Relaxed crystal structures

TiAu2 (I4/mmm), relaxed in PBEsol:
{"group": "I4/mmm", "cell": {"a": 3.414, "c": 8.466}, "sites": [["Ti", "2a", 0, 0, 0], ["Au", "4e", 0, 0, 0.335]]}

RuAl2 (I4/mmm), relaxed in r2SCAN:
{"group": "I4/mmm", "cell": {"a": 3.12, "c": 8.437}, "sites": [["Ru", "2a", 0, 0, 0], ["Al", "4e", 0, 0, 0.3408]]}
